Relaxed crystal structures

CrCoSb2 (P-3m1), relaxed in r2SCAN:
{"group": "P-3m1", "cell": {"a": 3.997, "c": 5.388}, "sites": [["Cr", "1a", 0, 0, 0], ["Co", "1b", 0, 0, 0.5], ["Sb", "2d", "1/3", "2/3", 0.2774]]}
